Relaxed structures from a DFT study of F on O's site in amorphous In-Ga-Zn oxide (In:Ga:Zn = 3:1:1)

They can include metastable forms and reference structures, such as a clean host or a free molecule. Learned potentials proposed many of the starting structures, and made any amorphous part.

A periodic cell (FGa14In42O97Zn14, charge +1), relaxed in r2SCAN:
168
Lattice="13.011 0 0 0 13.011 0 0 0 13.011" pbc="T T T"
O 3.994 1.758 0.134
Zn 1.018 8.191 0.095
O 5.076 9.799 0.171
In 1.52 2.773 0.51
O 12.515 9.465 0.476
In 5.794 0.733 0.642
In 10.794 3.309 0.56
O 2.602 4.656 0.78
In 8.823 11.376 0.779
Zn 6.549 8.737 0.908
Ga 3.565 10.762 0.88
O 12.809 0.381 1.027
In 4.44 3.656 0.989
O 6.141 5.157 1.075
In 0.203 11.37 1.211
Zn 10.944 8.642 1.284
F 12.771 3.491 1.369
In 7.633 3.609 1.356
O 9.409 4.745 1.543
O 2.201 11.864 1.5
O 8.032 9.683 1.704
O 7.609 12.893 1.688
O 5.963 2.466 1.751
O 4.824 12.204 1.76
O 1.235 7.509 1.871
O 10.601 11.658 1.889
Zn 11.445 0.472 2.325
O 2.39 2.122 2.31
O 10.412 2.082 2.275
In 2.153 5.822 2.539
O 5.819 7.793 2.533
O 3.333 9.63 2.504
In 3.146 0.211 2.74
Zn 8.764 1.09 2.708
Ga 5.715 5.981 2.713
O 4.065 5.064 3.004
O 10.657 8.762 3.107
O 0.097 10.537 3.149
O 8.122 2.927 3.263
In 1.52 8.962 3.395
Ga 4.765 9.04 3.411
In 6.321 12.233 3.373
O 1.152 4.508 3.732
In 8.053 8.963 3.729
In 9.945 3.91 3.767
O 11.367 5.349 3.844
In 10.941 10.75 3.754
O 8.653 6.97 3.915
O 6.097 10.246 3.92
Zn 10.571 7.083 4.031
In 1.427 2.54 4.07
O 11.86 12.824 4.134
O 4.769 0.428 4.151
O 6.232 5.343 4.337
O 7.899 0.275 4.407
O 1.861 0.352 4.533
O 1.719 7.12 4.533
O 8.969 10.7 4.457
In 0.569 11.744 4.946
In 4.53 4.357 5.03
In 0.084 5.705 5.029
O 4.298 8.604 5.123
In 7.747 2.254 5.188
O 10.046 2.402 5.236
O 3.161 2.695 5.407
O 1.49 9.883 5.354
In 7.66 6.23 5.619
Ga 4.482 1.326 5.689
O 0.132 2.359 5.724
O 8.497 4.282 5.689
O 11.859 7.342 5.694
Ga 8.367 11.864 5.735
In 11.446 1.004 5.803
O 7.233 8.415 5.764
O 11.749 10.628 5.816
O 5.757 2.688 5.967
In 5.631 9.855 6.155
In 2.908 7.615 6.276
O 6.599 11.785 6.316
In 12.936 8.989 6.434
O 3.724 5.592 6.493
O 9.89 12.698 6.512
In 1.731 1.173 6.697
O 11.024 4.713 6.926
O 0.752 5.149 6.914
O 0.153 12.82 6.895
Ga 9.6 3.52 7.044
O 3.655 0.45 7.105
O 8.093 1.994 7.264
O 6.543 5.489 7.344
O 9.008 6.794 7.304
Ga 10.672 10.966 7.321
O 8.883 10.585 7.371
In 12.601 3.523 7.549
In 11.063 6.657 7.533
O 1.309 7.993 7.58
O 4.025 10.435 7.646
O 10.947 2.123 7.749
In 8.233 8.695 7.68
In 6.647 3.423 7.898
In 2.51 4.569 7.864
O 11.258 9.075 7.889
O 4.244 7.647 7.988
O 1.555 2.691 8.153
O 6.4 9.551 8.188
In 9.432 0.742 8.333
Ga 5.03 6.025 8.278
Zn 6.745 11.495 8.254
Ga 3.681 12.087 8.398
O 4.548 4.127 8.629
O 8.637 4.092 8.724
Zn 13.001 12.534 8.848
O 10.987 11.953 8.905
Ga 4.635 9.176 8.959
In 8.024 6.004 9.225
O 2.005 12.08 9.242
O 7.998 12.54 9.322
O 5.26 12.245 9.43
O 11.903 6.874 9.489
O 12.447 3.763 9.647
O 2.388 5.754 9.595
In 1.474 7.685 9.62
O 8.743 7.91 9.655
Ga 11.562 8.708 9.654
O 6.027 6.315 9.826
O 6.414 2.583 9.911
Zn 6.496 0.672 10.088
O 12.75 0.925 10.124
O 2.99 9.061 10.135
O 9.431 1.726 10.22
O 3.403 1.908 10.239
Zn 11.277 2.319 10.17
In 1.303 2.401 10.243
Ga 4.664 3.2 10.282
O 0.19 9.374 10.255
In 9.43 11.513 10.442
Zn 8.31 3.294 10.723
O 5.42 9.267 10.66
O 10.467 9.705 10.777
In 1.935 10.805 10.937
In 12.573 5.349 11.01
O 8.016 5.146 11.354
In 5.745 11.144 11.48
O 0.967 6.865 11.649
In 8.603 8.649 11.559
Zn 3.298 0.623 11.747
O 1.19 3.979 11.668
In 2.699 5.499 11.743
O 4.619 4.312 11.758
Ga 4.006 8.741 11.845
Zn 12.031 10.204 11.784
O 7.918 10.584 11.802
O 6.525 0.017 11.902
In 6.009 6.006 11.898
O 0.218 11.698 11.936
O 3.662 11.764 11.944
Ga 12.735 0.519 12.128
Zn 9.503 1.096 12.13
O 1.441 1.287 12.102
O 11.421 1.885 12.175
O 10.987 4.913 12.214
O 4.123 6.975 12.272
O 10.011 12.307 12.252
O 7.354 7.413 12.721
O 2.44 9.531 12.702
O 8.626 2.67 12.754
O 10.132 7.839 12.799
In 9.281 5.981 12.861

A periodic cell (FGa14In42O97Zn14, charge +1), relaxed in HSE06:
168
Lattice="13.011 0 0 0 13.011 0 0 0 13.011" pbc="T T T"
Zn 1.008 8.164 0.098
O 3.953 1.886 0.163
O 5.061 9.805 0.192
In 1.799 2.829 0.445
O 12.465 9.444 0.452
In 5.766 0.802 0.7
In 11.243 3.527 0.692
O 2.805 4.719 0.72
In 8.663 11.426 0.76
In 4.646 3.774 0.853
Zn 6.561 8.722 0.896
Ga 3.564 10.782 0.905
O 12.557 0.131 0.97
F 0.212 4.068 1.114
O 6.287 5.152 1.068
In 0.28 11.271 1.153
Zn 10.894 8.587 1.265
In 7.74 3.457 1.415
O 9.47 4.625 1.426
O 2.176 11.849 1.529
O 8.063 9.676 1.686
O 7.381 12.805 1.719
O 4.707 12.262 1.762
O 5.945 2.515 1.861
O 1.238 7.504 1.881
O 2.156 2.018 2.321
O 10.051 12.201 2.267
Zn 11.542 0.663 2.449
O 11.312 2.549 2.492
In 2.148 5.788 2.463
O 5.824 7.794 2.527
O 3.31 9.627 2.526
Ga 5.762 5.977 2.676
In 3.052 0.211 2.794
Zn 8.817 0.572 2.874
O 4.071 5.2 3.033
O 8.523 2.51 3.111
O 10.654 8.868 3.077
O 0.017 10.561 3.122
In 1.48 8.976 3.397
Ga 4.738 9.003 3.418
In 6.168 12.204 3.403
In 8.017 8.999 3.738
In 10.194 3.78 3.802
O 1.213 4.555 3.771
In 10.878 10.852 3.772
O 11.386 5.428 3.852
O 8.659 7.043 3.897
O 6.072 10.216 3.913
Zn 10.569 7.158 4.026
In 1.357 2.578 4.095
O 4.668 0.389 4.182
O 6.31 5.237 4.243
O 11.861 12.835 4.202
O 7.746 0.186 4.515
O 1.816 0.352 4.589
O 1.665 7.191 4.565
O 8.962 10.648 4.569
In 4.545 4.385 4.989
In 0.103 5.765 5.017
In 0.535 11.75 4.963
In 7.791 2.244 5.079
O 4.275 8.593 5.133
O 10.099 2.345 5.318
O 1.431 9.916 5.329
O 3.164 2.722 5.371
O 8.57 4.245 5.519
In 7.689 6.186 5.544
Ga 4.458 1.357 5.683
O 11.839 7.369 5.708
O 0.124 2.352 5.766
O 7.2 8.371 5.773
O 11.716 10.655 5.847
Ga 8.302 11.818 5.812
In 11.465 0.947 5.926
O 5.787 2.671 5.876
In 5.611 9.796 6.189
In 2.884 7.605 6.274
In 12.904 9.013 6.435
O 6.547 11.691 6.388
O 3.702 5.59 6.453
O 9.835 12.675 6.572
In 1.724 1.175 6.709
O 11.005 4.688 6.945
O 0.724 5.144 6.898
O 0.146 12.833 6.949
Ga 9.594 3.479 6.985
O 3.648 0.474 7.114
O 8.101 1.993 7.181
O 6.496 5.405 7.172
O 8.991 6.76 7.278
O 8.845 10.55 7.448
Ga 10.629 10.954 7.363
In 11.05 6.638 7.507
In 12.591 3.523 7.565
O 1.295 8.031 7.559
In 8.207 8.65 7.673
O 4.011 10.409 7.658
O 10.96 2.094 7.807
In 6.648 3.396 7.818
In 2.489 4.589 7.839
O 11.229 9.074 7.887
O 4.222 7.616 7.993
O 1.561 2.7 8.163
Ga 5.07 6.008 8.177
O 6.38 9.479 8.216
Zn 6.749 11.423 8.319
In 9.382 0.779 8.361
Ga 3.677 12.076 8.377
O 4.522 4.139 8.584
O 8.601 4.058 8.63
O 10.968 11.945 8.946
Zn 12.967 12.538 8.901
Ga 4.609 9.15 8.966
In 8.12 5.957 9.205
O 2.005 12.081 9.236
O 5.237 12.205 9.433
O 7.989 12.547 9.356
O 2.332 5.783 9.549
O 11.869 6.853 9.461
In 1.456 7.716 9.588
O 8.795 7.875 9.645
Ga 11.5 8.68 9.644
O 12.47 3.75 9.663
O 6.118 6.277 9.7
O 6.383 2.541 9.806
Zn 6.451 0.638 10.112
O 2.961 9.066 10.143
O 12.727 0.935 10.201
Zn 11.267 2.349 10.215
In 1.314 2.368 10.244
Ga 4.664 3.197 10.208
O 0.145 9.337 10.222
O 9.444 1.738 10.258
O 3.41 1.904 10.274
In 9.432 11.559 10.495
O 5.374 9.282 10.671
Zn 8.165 3.198 10.769
O 10.447 9.719 10.787
In 1.95 10.816 10.924
In 12.661 5.355 10.964
O 8.066 5.123 11.293
In 8.614 8.651 11.535
In 5.692 11.139 11.497
O 1.336 3.98 11.589
O 1.003 6.866 11.63
O 4.718 4.341 11.664
In 2.76 5.532 11.661
Zn 12.066 10.184 11.732
Zn 3.313 0.635 11.789
In 6.065 6.045 11.775
O 7.888 10.58 11.784
O 6.336 0.023 11.93
Ga 3.984 8.754 11.864
O 0.245 11.682 11.885
O 3.615 11.764 11.969
Ga 12.721 0.524 12.164
Zn 9.541 1.212 12.235
O 1.422 1.287 12.16
O 11.103 4.965 12.211
O 4.177 6.976 12.186
O 11.417 1.972 12.293
O 9.916 12.346 12.332
O 7.333 7.435 12.649
O 8.155 2.442 12.674
O 2.424 9.526 12.717
In 9.306 5.901 12.805
O 10.082 7.78 12.795

A periodic cell (FGa14In42O97Zn14, charge -1), relaxed in r2SCAN:
168
Lattice="13.011 0 0 0 13.011 0 0 0 13.011" pbc="T T T"
Zn 1.07 8.186 0.072
O 5.098 9.809 0.147
O 12.596 9.415 0.412
In 6.153 0.873 0.472
In 1.085 3.117 0.566
O 2.571 4.728 0.728
In 11.348 3.493 0.786
Ga 3.587 10.822 0.822
In 8.823 11.348 0.76
Zn 6.547 8.699 0.883
O 12.728 0.288 1.013
In 4.272 3.501 1.047
O 6.192 5.118 1.087
In 0.15 11.318 1.209
In 7.599 3.533 1.318
Zn 10.86 8.957 1.282
O 9.504 4.581 1.483
O 2.178 11.858 1.478
O 10.098 1.758 1.573
O 10.718 11.032 1.631
O 4.848 12.359 1.566
O 7.996 9.649 1.708
O 7.697 12.873 1.719
O 5.819 2.406 1.859
O 1.344 7.578 1.867
O 2.574 2.238 2.077
Zn 11.529 0.74 2.374
In 2.245 5.894 2.513
O 5.825 7.739 2.51
O 3.406 9.696 2.484
In 3.163 0.263 2.627
Ga 5.763 5.919 2.714
Zn 8.841 1.159 2.913
O 4.099 5.027 2.965
F 12.453 2.403 3.061
O 10.504 8.73 3.175
O 0.091 10.497 3.155
In 6.286 12.241 3.236
O 8.011 3.08 3.273
In 1.611 9.031 3.399
Ga 4.823 9.035 3.375
O 1.274 4.563 3.711
In 8.185 8.896 3.693
In 10.927 10.742 3.724
In 9.781 4.135 3.813
In 1.371 2.541 3.896
O 11.43 5.332 3.858
O 6.108 10.271 3.888
O 8.712 6.786 3.951
O 11.745 12.761 4.032
O 4.689 0.288 4.129
Zn 10.648 7.071 4.053
O 1.762 0.424 4.346
O 8.935 10.783 4.349
O 7.757 0.308 4.423
O 6.206 5.341 4.392
O 1.747 7.187 4.532
O 9.956 2.125 4.556
In 0.54 11.803 4.892
In 4.48 4.307 4.99
In 0.175 5.718 5.024
O 4.337 8.587 5.089
In 7.734 2.285 5.208
O 3.126 2.626 5.305
O 1.531 9.993 5.34
In 11.388 1.112 5.636
Ga 4.458 1.271 5.616
O 0.107 2.423 5.716
O 8.621 4.244 5.72
In 7.631 6.212 5.673
O 11.927 7.368 5.678
O 7.313 8.416 5.695
Ga 8.339 11.892 5.683
O 11.759 10.655 5.792
O 5.707 2.652 5.941
In 5.675 9.859 6.093
In 2.974 7.578 6.269
O 6.595 11.778 6.327
O 3.642 5.542 6.399
In 12.993 9.047 6.398
O 9.868 12.756 6.454
In 1.705 1.265 6.617
O 0.141 12.882 6.826
O 0.736 5.188 6.945
O 3.589 0.419 7.025
O 10.971 4.791 7.045
O 8.913 10.569 7.244
O 8.03 2.065 7.293
Ga 9.5 3.682 7.292
O 9.006 6.78 7.329
Ga 10.674 11.045 7.276
O 6.549 5.45 7.391
O 10.803 2.225 7.488
In 12.568 3.547 7.528
In 11.093 6.754 7.52
O 1.365 8.054 7.535
O 4.056 10.409 7.601
In 8.282 8.699 7.672
In 2.534 4.574 7.888
O 11.27 9.098 7.856
In 6.462 3.371 7.979
O 4.319 7.596 7.963
O 1.52 2.728 8.137
O 6.432 9.511 8.14
Zn 6.743 11.46 8.241
In 9.444 0.793 8.305
Ga 3.666 12.073 8.334
Ga 5.059 5.983 8.413
O 4.533 4.149 8.686
O 8.541 4.087 8.85
Zn 0.008 12.589 8.805
Ga 4.654 9.158 8.915
O 10.994 12.021 8.861
O 1.987 12.04 9.168
O 8.036 12.51 9.238
In 8.053 6.014 9.332
O 5.245 12.221 9.37
O 2.443 5.861 9.537
O 11.95 6.958 9.471
O 12.349 3.769 9.614
In 1.461 7.737 9.58
Ga 11.562 8.795 9.636
O 8.841 7.913 9.666
O 6.084 6.381 9.904
Zn 6.543 0.592 10.047
O 6.345 2.493 9.956
O 12.777 0.953 10.145
O 3.321 1.806 10.144
O 3.014 9.073 10.091
O 9.455 1.7 10.226
In 1.308 2.417 10.243
O 0.208 9.441 10.199
Zn 11.243 2.364 10.31
In 9.446 11.681 10.533
O 5.436 9.265 10.619
Ga 4.665 2.881 10.738
Zn 8.189 3.137 10.818
O 10.496 9.807 10.771
In 12.576 5.405 10.935
In 1.947 10.819 10.9
O 8.049 5.058 11.442
O 1.206 4.092 11.521
In 5.745 11.107 11.473
O 0.994 6.912 11.602
In 8.687 8.654 11.579
In 2.742 5.559 11.675
Zn 3.218 0.635 11.826
O 4.579 4.409 11.752
Ga 4.022 8.748 11.815
Zn 12.079 10.246 11.776
O 7.978 10.559 11.812
O 6.66 12.869 11.806
O 0.267 11.747 11.904
O 3.645 11.784 11.926
In 6.036 5.966 11.975
Ga 12.785 0.572 12.161
O 1.463 1.463 12.242
O 11.463 1.977 12.218
O 11.055 4.96 12.218
O 4.159 7.01 12.294
O 9.988 12.432 12.331
O 4.546 1.923 12.504
Zn 9.603 1.279 12.637
O 7.904 2.302 12.679
O 7.393 7.403 12.702
O 2.477 9.546 12.66
In 9.344 5.961 12.901
O 10.139 7.86 12.879

A periodic cell (FGa14In42O97Zn14, charge -1), relaxed in HSE06:
168
Lattice="13.011 0 0 0 13.011 0 0 0 13.011" pbc="T T T"
Zn 1.079 8.178 0.075
O 5.09 9.815 0.146
O 12.603 9.415 0.412
In 6.157 0.875 0.487
In 1.091 3.133 0.566
O 2.593 4.715 0.728
In 11.361 3.483 0.758
Ga 3.584 10.824 0.823
In 8.808 11.33 0.767
Zn 6.539 8.687 0.893
O 12.71 0.244 0.997
In 4.272 3.489 1.076
O 6.194 5.115 1.091
In 0.174 11.302 1.2
In 7.606 3.546 1.325
Zn 10.861 8.953 1.285
O 9.521 4.566 1.456
O 2.186 11.868 1.473
O 10.117 1.751 1.594
O 10.691 11.013 1.635
O 4.843 12.379 1.578
O 7.979 9.646 1.727
O 7.684 12.856 1.726
O 5.835 2.416 1.853
O 1.384 7.574 1.871
O 2.577 2.236 2.093
Zn 11.562 0.74 2.382
In 2.244 5.878 2.507
O 5.76 7.737 2.495
O 3.397 9.716 2.501
In 3.154 0.263 2.637
Ga 5.747 5.923 2.706
Zn 8.831 1.141 2.908
O 4.091 5.027 2.979
F 12.482 2.389 3.076
O 0.107 10.506 3.145
O 10.54 8.73 3.184
In 6.268 12.251 3.246
O 8.041 3.07 3.268
In 1.61 9.033 3.401
Ga 4.812 9.047 3.386
O 1.244 4.572 3.692
In 8.195 8.926 3.709
In 10.945 10.736 3.718
In 9.83 4.063 3.815
In 1.386 2.556 3.913
O 11.409 5.322 3.897
O 6.096 10.285 3.89
O 8.691 6.85 3.958
O 11.752 12.751 4.047
O 4.677 0.298 4.132
Zn 10.627 7.064 4.064
O 7.742 0.309 4.43
O 1.76 0.428 4.352
O 6.212 5.347 4.376
O 8.961 10.786 4.358
O 1.729 7.204 4.54
O 9.963 2.088 4.566
In 0.541 11.807 4.898
In 4.501 4.324 5.004
In 0.178 5.731 5.021
O 4.325 8.611 5.101
In 7.739 2.287 5.204
O 3.13 2.649 5.302
O 1.504 9.995 5.334
Ga 4.445 1.288 5.61
In 11.395 1.095 5.652
O 0.104 2.414 5.729
O 8.651 4.242 5.698
In 7.641 6.214 5.654
O 11.926 7.358 5.696
O 7.3 8.426 5.7
Ga 8.346 11.889 5.683
O 11.764 10.652 5.8
O 5.71 2.655 5.927
In 5.68 9.861 6.095
In 2.969 7.587 6.265
O 6.611 11.76 6.329
O 3.612 5.556 6.368
In 12.988 9.039 6.395
O 9.863 12.753 6.471
In 1.699 1.276 6.624
O 0.152 12.887 6.827
O 0.732 5.16 6.917
O 3.578 0.432 7.017
O 10.961 4.793 7.122
O 8.923 10.552 7.246
O 8.023 2.081 7.284
Ga 9.491 3.682 7.293
O 6.54 5.446 7.336
O 8.997 6.794 7.328
Ga 10.674 11.037 7.28
O 10.796 2.223 7.479
In 12.565 3.547 7.532
In 11.077 6.761 7.524
O 1.365 8.057 7.531
O 4.066 10.419 7.597
In 8.263 8.699 7.667
In 2.532 4.588 7.873
O 11.285 9.094 7.858
In 6.457 3.386 7.977
O 4.303 7.591 7.973
O 1.529 2.739 8.137
O 6.426 9.507 8.14
Zn 6.741 11.459 8.244
In 9.431 0.8 8.301
Ga 3.668 12.08 8.325
Ga 5.084 5.99 8.384
O 4.532 4.177 8.63
O 8.502 4.101 8.83
Zn 0.01 12.586 8.811
Ga 4.645 9.165 8.907
O 10.994 12.011 8.865
O 1.997 12.027 9.166
O 8.05 12.504 9.246
In 8.073 6.02 9.34
O 5.245 12.232 9.355
O 2.388 5.845 9.53
O 11.928 6.952 9.472
O 12.376 3.756 9.619
In 1.473 7.741 9.573
Ga 11.567 8.79 9.633
O 8.822 7.919 9.666
O 6.108 6.355 9.881
Zn 6.546 0.584 10.05
O 6.332 2.491 9.95
O 3.006 9.076 10.087
O 12.805 0.957 10.15
O 9.456 1.729 10.192
O 3.316 1.828 10.171
In 1.313 2.434 10.243
O 0.213 9.424 10.198
Zn 11.258 2.347 10.31
In 9.446 11.659 10.533
O 5.412 9.293 10.612
Ga 4.677 2.862 10.779
Zn 8.182 3.135 10.82
O 10.502 9.797 10.772
In 12.599 5.403 10.917
In 1.958 10.82 10.896
O 8.071 5.07 11.44
O 1.219 4.096 11.524
In 5.732 11.109 11.487
O 1.004 6.907 11.595
In 8.675 8.646 11.577
O 4.588 4.418 11.732
In 2.75 5.552 11.658
Zn 3.21 0.645 11.845
Ga 4.018 8.754 11.81
Zn 12.099 10.236 11.767
O 7.974 10.546 11.812
O 6.623 12.87 11.817
O 0.28 11.744 11.887
O 3.638 11.788 11.925
In 6.038 5.969 11.956
Ga 12.801 0.571 12.162
O 11.455 1.955 12.217
O 11.092 4.967 12.211
O 4.159 7.008 12.246
O 1.458 1.479 12.256
O 9.934 12.422 12.33
O 4.549 1.931 12.529
Zn 9.604 1.267 12.671
O 7.91 2.308 12.695
O 7.364 7.414 12.677
O 2.481 9.549 12.656
In 9.377 5.943 12.884
O 10.102 7.853 12.891
